Relaxed structures from a DFT study of the etch step (*O)3Si(OH) + HF(g) → (*O)2SiF(OH) + *OH (HF breaking the Si-O back bond) on amorphous SiO2 with 1.4 free OH per nm²

They can include metastable forms, forms that only their symmetry keeps from distorting, and reference structures, such as a clean host or a free molecule. Many lattices were held, and may come from another functional. Learned potentials proposed many of the starting structures, and made any amorphous part.

A slab (1 F, 9 H, 58 O and 29 Si atoms), relaxed in r2SCAN+rVV10 with the first 34 atoms held:
97
Lattice="12.0481 0 0 -0.1842 12.0409 0 0 0 25" pbc="T T F"
H 6.495 8.504 6
H 1.397 2.37 6.221
H 5.891 4.253 6.189
H 11.44 11.547 6.235
O 0.269 11.591 6.618
O 0.771 2.226 6.933
O 8.161 3.645 7.092
H 10.633 4.226 7.212
Si 6.606 3.958 7.436
Si 6.571 8.685 7.449
Si 0.771 0.764 7.654
O 7.192 10.182 7.744
H 2.94 4.14 7.884
Si 9.444 3.98 8.027
O 5.941 2.668 8.148
O 7.549 7.546 8.092
O 5.076 8.57 8.086
O 2.237 0.405 8.21
O 6.488 5.182 8.481
O 9.145 0.083 8.704
O 11.695 0.874 8.784
O 9.067 5.368 8.81
O 3.884 10.753 8.875
O 9.703 2.679 8.951
Si 7.654 6.183 8.968
Si 7.948 10.878 9.001
Si 3.326 0.06 9.347
Si 10.2 1.178 9.301
Si 4.285 9.267 9.312
O 8.806 9.659 9.647
O 2.968 8.441 9.835
O 6.863 11.426 10.101
O 5.329 9.28 10.562
O 2.308 11.819 10.685
Si 2.976 4.295 9.356
O 3.054 5.887 9.523
Si 5.336 2.508 9.63
O 4.484 1.143 9.653
O 4.338 3.704 10.007
O 1.749 3.627 10.204
O 6.595 2.644 10.641
O 7.393 6.399 10.551
Si 2.859 7.042 10.61
O 10.444 1.065 10.87
O 1.406 6.8 11.291
Si 9.118 9.522 11.275
O 9.169 3.236 11.567
O 4.099 7.119 11.661
O 10.538 10.158 11.715
Si 7.067 11.612 11.685
Si 7.73 2.515 11.755
Si 1.375 3.315 11.766
O 9.023 7.991 11.777
O 8.098 0.94 11.896
Si 10.462 2.284 11.926
O 11.813 3.145 11.87
Si 7.746 7.004 12.012
Si 5.055 8.412 11.955
O 7.968 10.34 12.085
Si 2.032 0.288 12.165
O 2.099 1.928 12.235
O 6.462 7.865 12.519
O 0.314 11.909 12.496
O 5.787 11.902 12.645
O 1.781 4.62 12.677
Si 1.211 6.16 12.776
O 4.319 9.377 13.016
Si 11.345 10.745 13.004
O 8.097 5.869 13.117
O 7.162 3.01 13.175
O 10.233 1.57 13.336
H 5.889 4.301 13.323
O 2.828 11.629 13.256
O 11.747 6.105 13.369
O 0.238 9.545 13.55
F 5.329 4.96 13.685
O 1.953 7.296 13.701
Si 3.611 10.425 14.026
O 10.256 11.304 14.135
Si 9.332 0.495 14.214
Si 6.261 0.058 14.28
O 7.694 11.694 14.324
Si 1.206 8.57 14.423
Si 7.536 2.642 14.746
Si 8.267 5.701 14.746
O 2.474 9.552 14.875
O 4.852 11.164 14.871
O 6.259 1.57 14.965
Si 11.406 6.353 14.966
O 9.795 6.144 15.122
O 8.82 1.739 15.215
O 7.861 4.162 15.256
H 6.369 6.617 15.39
O 0.089 7.788 15.372
O 7.313 6.736 15.535
O 0.101 5.264 15.911
H 11.712 4.421 16.048

A slab (1 F, 9 H, 58 O and 29 Si atoms), relaxed in r2SCAN+rVV10 with the first 34 atoms held:
97
Lattice="12.0481 0 0 -0.1842 12.0409 0 0 0 25" pbc="T T F"
H 6.495 8.504 6
H 1.397 2.37 6.221
H 5.891 4.253 6.189
H 11.44 11.547 6.235
O 0.269 11.591 6.618
O 0.771 2.226 6.933
O 8.161 3.645 7.092
H 10.633 4.226 7.212
Si 6.606 3.958 7.436
Si 6.571 8.685 7.449
Si 0.771 0.764 7.654
O 7.192 10.182 7.744
H 2.94 4.14 7.884
Si 9.444 3.98 8.027
O 5.941 2.668 8.148
O 7.549 7.546 8.092
O 5.076 8.57 8.086
O 2.237 0.405 8.21
O 6.488 5.182 8.481
O 9.145 0.083 8.704
O 11.695 0.874 8.784
O 9.067 5.368 8.81
O 3.884 10.753 8.875
O 9.703 2.679 8.951
Si 7.654 6.183 8.968
Si 7.948 10.878 9.001
Si 3.326 0.06 9.347
Si 10.2 1.178 9.301
Si 4.285 9.267 9.312
O 8.806 9.659 9.647
O 2.968 8.441 9.835
O 6.863 11.426 10.101
O 5.329 9.28 10.562
O 2.308 11.819 10.685
Si 3.047 4.286 9.357
O 3.123 5.88 9.515
O 4.479 1.137 9.643
Si 5.369 2.469 9.633
O 4.412 3.698 10.026
O 1.821 3.614 10.196
O 7.371 6.399 10.548
O 6.67 2.43 10.597
Si 2.865 7.031 10.592
O 10.394 1.053 10.876
O 1.396 6.763 11.229
Si 9.117 9.496 11.26
O 9.159 3.208 11.575
O 10.557 10.109 11.634
Si 1.385 3.312 11.74
O 4.086 7.112 11.667
Si 7.052 11.578 11.702
Si 7.73 2.491 11.788
O 11.818 3.166 11.757
O 9.004 7.971 11.776
Si 10.487 2.29 11.923
Si 7.705 7.015 12.007
Si 5.024 8.421 11.956
O 8.132 0.893 12.134
O 7.973 10.32 12.08
Si 1.997 0.28 12.156
O 2.07 1.92 12.24
O 0.274 11.898 12.442
O 6.436 7.89 12.513
O 5.74 11.866 12.608
O 1.765 4.617 12.663
Si 1.167 6.151 12.722
Si 11.281 10.753 12.944
O 4.25 9.375 12.995
O 7.06 3.095 13.097
O 8.012 5.889 13.13
O 11.693 6.077 13.291
O 2.761 11.615 13.262
O 10.333 1.619 13.353
O 1.874 7.312 13.638
O 0.144 9.573 13.581
O 10.092 11.315 13.944
Si 9.19 0.543 14.003
Si 3.537 10.403 14.023
Si 6.182 0.032 14.262
Si 1.12 8.561 14.398
O 7.591 11.666 14.37
Si 7.356 2.676 14.642
Si 8.196 5.704 14.737
O 6.112 1.583 14.867
Si 11.371 6.28 14.901
O 2.399 9.525 14.861
O 4.775 11.144 14.857
O 8.676 1.808 14.99
O 9.771 5.996 15.081
O 7.646 4.185 15.279
O 0.013 7.731 15.323
O 7.265 6.782 15.483
O 0.123 5.2 15.806
H 11.79 4.323 15.899
H 7.036 6.619 16.407
H 7.188 4.547 16.924
F 6.978 5.043 17.697

A slab (1 F, 9 H, 58 O and 29 Si atoms), relaxed in r2SCAN+rVV10 with the first 34 atoms held:
97
Lattice="12.0481 0 0 -0.1842 12.0409 0 0 0 25" pbc="T T F"
H 6.495 8.504 6
H 1.397 2.37 6.221
H 5.891 4.253 6.189
H 11.44 11.547 6.235
O 0.269 11.591 6.618
O 0.771 2.226 6.933
O 8.161 3.645 7.092
H 10.633 4.226 7.212
Si 6.606 3.958 7.436
Si 6.571 8.685 7.449
Si 0.771 0.764 7.654
O 7.192 10.182 7.744
H 2.94 4.14 7.884
Si 9.444 3.98 8.027
O 5.941 2.668 8.148
O 7.549 7.546 8.092
O 5.076 8.57 8.086
O 2.237 0.405 8.21
O 6.488 5.182 8.481
O 9.145 0.083 8.704
O 11.695 0.874 8.784
O 9.067 5.368 8.81
O 3.884 10.753 8.875
O 9.703 2.679 8.951
Si 7.654 6.183 8.968
Si 7.948 10.878 9.001
Si 3.326 0.06 9.347
Si 10.2 1.178 9.301
Si 4.285 9.267 9.312
O 8.806 9.659 9.647
O 2.968 8.441 9.835
O 6.863 11.426 10.101
O 5.329 9.28 10.562
O 2.308 11.819 10.685
Si 2.928 4.265 9.358
O 2.948 5.865 9.485
O 4.485 1.149 9.653
Si 5.342 2.522 9.661
O 4.312 3.712 9.995
O 1.711 3.583 10.224
O 7.355 6.451 10.53
Si 2.858 7.02 10.582
O 6.518 2.662 10.788
O 10.328 1.035 10.883
Si 9.234 9.542 11.226
O 1.437 6.81 11.338
O 4.177 7.015 11.548
O 10.683 10.102 11.638
O 9.066 3.171 11.719
O 9.066 8.017 11.714
Si 7.077 11.537 11.681
Si 1.313 3.256 11.784
O 11.75 3.042 11.916
Si 7.75 7.108 11.942
Si 5.025 8.369 11.904
Si 10.367 2.203 12.008
Si 7.594 2.527 11.997
O 8.153 10.408 12.044
O 7.896 0.925 12.104
Si 2.067 0.253 12.192
O 2.087 1.896 12.262
O 6.465 7.937 12.513
O 5.776 11.451 12.624
O 0.363 11.851 12.553
O 1.715 4.577 12.685
Si 1.235 6.143 12.809
O 4.097 9.207 12.906
O 8.13 5.999 13.046
Si 11.401 10.658 12.998
O 2.89 11.583 13.266
O 10.174 1.407 13.381
O 11.785 6.172 13.437
O 7.129 2.994 13.473
O 0.29 9.432 13.507
O 2.025 7.228 13.753
Si 3.585 10.29 13.989
O 10.264 11.143 14.106
Si 9.266 0.289 14.217
Si 6.092 11.638 14.244
Si 1.28 8.533 14.436
O 7.709 11.333 14.36
Si 8.641 5.846 14.559
F 9.252 4.39 14.74
O 6.054 1.079 14.825
Si 7.208 2.231 14.945
O 2.477 9.523 14.923
O 4.9 10.715 14.871
Si 11.418 6.554 15.003
O 9.818 6.871 14.963
O 8.634 1.453 15.225
H 6.677 6.512 15.451
O 0.251 7.837 15.497
O 7.402 5.901 15.608
H 11.291 4.524 15.926
O 11.777 5.348 16.014
O 6.83 3.215 16.141
H 6.965 4.172 16.064

A slab (1 F, 9 H, 58 O and 29 Si atoms), relaxed in r2SCAN+rVV10 with the first 34 atoms held:
97
Lattice="12.0481 0 0 -0.1842 12.0409 0 0 0 25" pbc="T T F"
H 6.495 8.504 6
H 1.397 2.37 6.221
H 5.891 4.253 6.189
H 11.44 11.547 6.235
O 0.269 11.591 6.618
O 0.771 2.226 6.933
O 8.161 3.645 7.092
H 10.633 4.226 7.212
Si 6.606 3.958 7.436
Si 6.571 8.685 7.449
Si 0.771 0.764 7.654
O 7.192 10.182 7.744
H 2.94 4.14 7.884
Si 9.444 3.98 8.027
O 5.941 2.668 8.148
O 7.549 7.546 8.092
O 5.076 8.57 8.086
O 2.237 0.405 8.21
O 6.488 5.182 8.481
O 9.145 0.083 8.704
O 11.695 0.874 8.784
O 9.067 5.368 8.81
O 3.884 10.753 8.875
O 9.703 2.679 8.951
Si 7.654 6.183 8.968
Si 7.948 10.878 9.001
Si 3.326 0.06 9.347
Si 10.2 1.178 9.301
Si 4.285 9.267 9.312
O 8.806 9.659 9.647
O 2.968 8.441 9.835
O 6.863 11.426 10.101
O 5.329 9.28 10.562
O 2.308 11.819 10.685
Si 2.923 4.266 9.357
O 2.948 5.866 9.483
O 4.486 1.15 9.655
Si 5.337 2.526 9.659
O 4.306 3.712 9.995
O 1.706 3.581 10.224
O 7.362 6.449 10.53
Si 2.862 7.02 10.582
O 6.512 2.677 10.79
O 10.324 1.032 10.884
Si 9.238 9.537 11.225
O 1.443 6.807 11.337
O 4.181 7.014 11.546
O 10.691 10.097 11.634
O 9.067 3.171 11.717
O 9.069 8.017 11.716
Si 7.083 11.536 11.677
Si 1.315 3.254 11.786
O 11.752 3.031 11.924
Si 5.034 8.364 11.906
Si 10.367 2.2 12.007
Si 7.594 2.534 11.986
Si 7.756 7.097 11.951
O 8.175 10.427 12.045
O 7.88 0.933 12.103
Si 2.071 0.251 12.193
O 2.092 1.894 12.264
O 6.478 7.948 12.499
O 5.785 11.437 12.626
O 0.366 11.852 12.554
O 1.716 4.573 12.686
Si 1.238 6.142 12.808
O 4.103 9.207 12.904
O 8.139 5.983 13.04
Si 11.416 10.646 12.991
O 2.894 11.58 13.267
O 10.158 1.398 13.378
O 11.787 6.177 13.426
O 7.137 2.996 13.476
O 0.308 9.427 13.496
O 2.034 7.221 13.754
Si 3.588 10.282 13.989
O 10.282 11.132 14.11
Si 9.285 0.265 14.218
Si 6.098 11.619 14.24
Si 1.288 8.524 14.435
O 7.719 11.333 14.365
Si 8.639 5.837 14.569
F 9.321 4.388 14.655
O 6.071 1.072 14.82
Si 7.244 2.2 14.906
O 9.813 6.89 14.94
O 2.481 9.52 14.925
O 4.899 10.721 14.876
Si 11.403 6.562 14.988
O 8.656 1.435 15.249
O 0.249 7.837 15.49
O 7.451 5.964 15.634
H 6.971 5.14 15.814
H 11.282 4.525 15.857
O 11.76 5.348 15.996
O 6.9 3.286 16.065
H 7.217 3.084 16.949

A slab (1 F, 9 H, 58 O and 29 Si atoms), relaxed in r2SCAN+rVV10 with the first 34 atoms held:
97
Lattice="12.0481 0 0 -0.1842 12.0409 0 0 0 25" pbc="T T F"
H 6.495 8.504 6
H 1.397 2.37 6.221
H 5.891 4.253 6.189
H 11.44 11.547 6.236
O 0.269 11.59 6.618
O 0.771 2.226 6.933
O 8.161 3.645 7.092
H 10.634 4.226 7.212
Si 6.606 3.958 7.436
Si 6.571 8.685 7.449
Si 0.771 0.764 7.654
O 7.192 10.182 7.744
H 2.94 4.14 7.884
Si 9.444 3.98 8.027
O 5.941 2.668 8.148
O 7.549 7.546 8.092
O 5.076 8.57 8.086
O 2.237 0.405 8.21
O 6.488 5.182 8.481
O 9.145 0.083 8.704
O 11.695 0.874 8.784
O 9.067 5.368 8.81
O 3.884 10.753 8.875
O 9.703 2.679 8.951
Si 7.654 6.183 8.968
Si 7.948 10.878 9
Si 3.326 0.06 9.346
Si 10.2 1.178 9.301
Si 4.285 9.267 9.312
O 8.806 9.659 9.647
O 2.968 8.441 9.835
O 6.863 11.426 10.101
O 5.329 9.28 10.562
O 2.308 11.819 10.685
Si 2.92 4.265 9.357
O 2.942 5.865 9.483
O 4.486 1.15 9.655
Si 5.336 2.527 9.659
O 4.303 3.713 9.995
O 1.704 3.58 10.225
O 7.363 6.451 10.53
Si 2.863 7.019 10.582
O 6.51 2.681 10.791
O 10.323 1.032 10.885
Si 9.24 9.539 11.225
O 1.444 6.807 11.34
O 4.183 7.011 11.543
O 10.694 10.095 11.633
O 9.065 3.17 11.719
O 9.068 8.019 11.717
Si 7.082 11.536 11.677
Si 1.313 3.252 11.787
O 11.75 3.028 11.927
Si 5.033 8.363 11.905
Si 10.364 2.198 12.009
Si 7.591 2.536 11.988
Si 7.756 7.099 11.952
O 8.181 10.433 12.044
O 7.873 0.934 12.106
Si 2.071 0.249 12.194
O 2.091 1.893 12.265
O 6.477 7.95 12.5
O 5.786 11.428 12.625
O 0.366 11.849 12.557
O 1.714 4.571 12.687
Si 1.239 6.14 12.81
O 4.096 9.203 12.901
O 8.139 5.986 13.041
Si 11.415 10.644 12.992
O 2.894 11.579 13.268
O 10.154 1.395 13.38
O 11.787 6.176 13.427
O 7.136 2.998 13.479
O 0.305 9.423 13.499
O 2.033 7.218 13.758
Si 3.585 10.279 13.988
O 10.281 11.129 14.111
Si 9.281 0.261 14.219
Si 6.097 11.611 14.24
Si 1.286 8.521 14.438
O 7.718 11.325 14.368
F 9.324 4.386 14.649
Si 8.64 5.834 14.568
O 6.068 1.065 14.818
Si 7.238 2.196 14.907
O 9.812 6.887 14.942
O 2.478 9.518 14.927
O 4.897 10.713 14.875
Si 11.403 6.56 14.989
O 8.65 1.431 15.249
O 0.248 7.834 15.494
O 7.452 5.955 15.634
H 6.983 5.126 15.823
H 11.279 4.524 15.857
O 11.76 5.345 15.997
O 6.888 3.285 16.061
H 7.119 3.053 16.964
